Relaxed surfaces of InLuO3 (Ibca)

Miller indices refer to the conventional cell with roughly a = 10.3 Å, b = 10.3 Å, c = 10.3 Å. A slab's termination, or an adsorbate's site, needn't be the most stable one. Unless it was free, the lattice is the bulk crystal's, which may come from another functional.

A (111) slab (32 In, 32 Lu and 96 O atoms), relaxed in r2SCAN:
160
Lattice="14.5157 0 0 7.2703 12.587 0 0 0 26.2479" pbc="T T F"
O 19.986 11.61 7.64
O 14.471 2.025 7.703
O 8.978 11.576 7.705
O 3.709 1.938 8.029
O 10.994 2.305 8.032
O 7.07 8.496 7.999
O 7.012 2.247 8.085
O 9.119 5.13 8.115
O 5.548 5.39 8.098
O 12.478 5.003 8.194
O 18.378 8.34 8.177
O 12.664 11.825 8.196
In 14.47 0.005 8.428
Lu 9.046 2.988 8.467
In 5.204 3.31 8.485
Lu 7.431 6.459 8.461
Lu 11.194 0.197 8.561
Lu 1.761 2.789 8.603
In 8.751 9.682 8.641
In 12.883 3.006 8.744
Lu 19.973 9.758 8.727
In 7.103 0.197 8.761
In 10.863 6.202 8.752
In 3.736 6.363 8.792
Lu 10.654 12.488 8.758
O 12.537 7.65 8.905
Lu 14.151 6.14 8.992
In 16.673 9.239 9.046
Lu 12.718 9.782 8.968
O 16.095 7.112 9.106
O 14.874 10.324 9.099
O 9.087 0.746 9.251
O 3.242 4.354 9.31
O 9.307 7.652 9.288
O 14.843 4.156 9.53
O 10.653 10.262 9.489
O 18.042 10.851 9.53
O 12.793 0.921 9.724
O 1.659 1.04 9.747
O 7.246 10.757 9.733
O 5.591 3.185 10.602
O 8.949 3.318 10.575
O 7.155 6.2 10.566
O 6.914 0.095 10.901
O 11.003 6.035 10.919
O 12.536 3.459 10.997
O 3.841 6.594 10.955
O 19.795 9.171 10.98
O 11.211 12.581 10.996
O 14.159 6.416 11.114
O 12.878 9.635 11.109
O 16.458 9.196 11.225
In 8.808 1.203 11.426
Lu 3.849 4.373 11.439
Lu 9.06 7.122 11.423
Lu 14.808 10.646 11.443
Lu 16.272 7.052 11.472
In 12.413 7.548 11.518
In 7.236 4.227 11.617
In 14.477 4.161 11.644
In 10.868 10.56 11.649
In 18.186 10.507 11.662
In 2.037 0.901 11.819
Lu 5.393 1.351 11.847
Lu 12.7 1.358 11.815
Lu 10.641 4.055 11.818
In 5.687 7.275 11.838
Lu 6.972 10.406 11.825
O 14.762 2.047 12.149
O 8.918 11.355 12.148
O 19.829 11.803 12.182
O 16.416 4.97 12.275
O 10.567 8.481 12.282
O 16.5 11.851 12.273
O 10.59 1.878 12.397
O 3.508 2.462 12.415
O 7.585 8.339 12.447
O 5.562 5.167 12.648
O 8.883 5.272 12.643
O 7.332 2.29 12.678
O 12.854 7.379 13.604
O 16.175 7.484 13.6
O 14.404 10.361 13.57
O 14.151 4.312 13.801
O 18.228 10.189 13.833
O 11.147 10.774 13.85
O 5.237 0.8 13.975
O 11.169 4.17 13.966
O 5.32 7.681 13.973
O 1.907 0.848 14.066
O 12.818 1.296 14.1
O 6.974 10.604 14.099
Lu 14.764 2.245 14.423
In 16.049 5.376 14.41
Lu 11.095 8.596 14.43
Lu 9.036 11.293 14.433
Lu 16.344 11.3 14.401
In 19.7 11.75 14.429
In 3.55 2.144 14.586
In 10.868 2.091 14.599
In 14.5 8.424 14.631
In 7.259 8.491 14.604
In 9.323 5.103 14.73
Lu 6.929 2.005 14.805
Lu 12.676 5.529 14.825
Lu 5.464 5.599 14.776
Lu 17.887 8.278 14.809
In 12.928 11.448 14.822
O 5.278 3.455 15.023
O 8.858 3.016 15.139
O 7.578 6.235 15.134
O 10.525 0.07 15.252
O 16.457 3.48 15.268
O 17.895 6.057 15.293
O 10.734 6.617 15.329
O 9.2 9.193 15.251
O 14.822 12.556 15.347
O 16.145 9.467 15.646
O 14.581 6.451 15.682
O 12.788 9.334 15.673
O 14.49 1.894 16.515
O 20.077 11.611 16.501
O 8.943 11.73 16.524
O 3.695 1.8 16.718
O 6.893 8.496 16.718
O 11.083 2.389 16.759
O 18.494 8.297 16.938
O 12.429 4.999 16.96
O 12.65 11.905 16.997
O 6.862 2.327 17.149
O 5.641 5.539 17.142
In 5.063 3.412 17.202
Lu 9.018 2.869 17.28
O 9.199 5.001 17.343
Lu 7.585 6.512 17.256
Lu 11.082 0.163 17.49
Lu 1.763 2.893 17.521
In 18 6.288 17.456
In 10.873 6.449 17.496
In 8.853 9.645 17.504
In 14.633 12.454 17.487
In 12.985 2.969 17.607
Lu 19.975 9.862 17.645
Lu 10.542 12.454 17.687
In 14.512 0.059 17.82
Lu 14.305 6.192 17.787
In 16.532 9.341 17.763
Lu 12.69 9.664 17.781
O 9.072 0.826 18.052
O 3.359 4.312 18.071
O 16.188 7.262 18.15
O 12.617 7.521 18.133
O 9.258 7.649 18.054
O 14.666 4.155 18.249
O 10.742 10.346 18.216
O 14.724 10.404 18.162
O 18.027 10.713 18.219
O 12.758 1.075 18.542
O 7.265 10.626 18.545
O 1.75 1.041 18.608
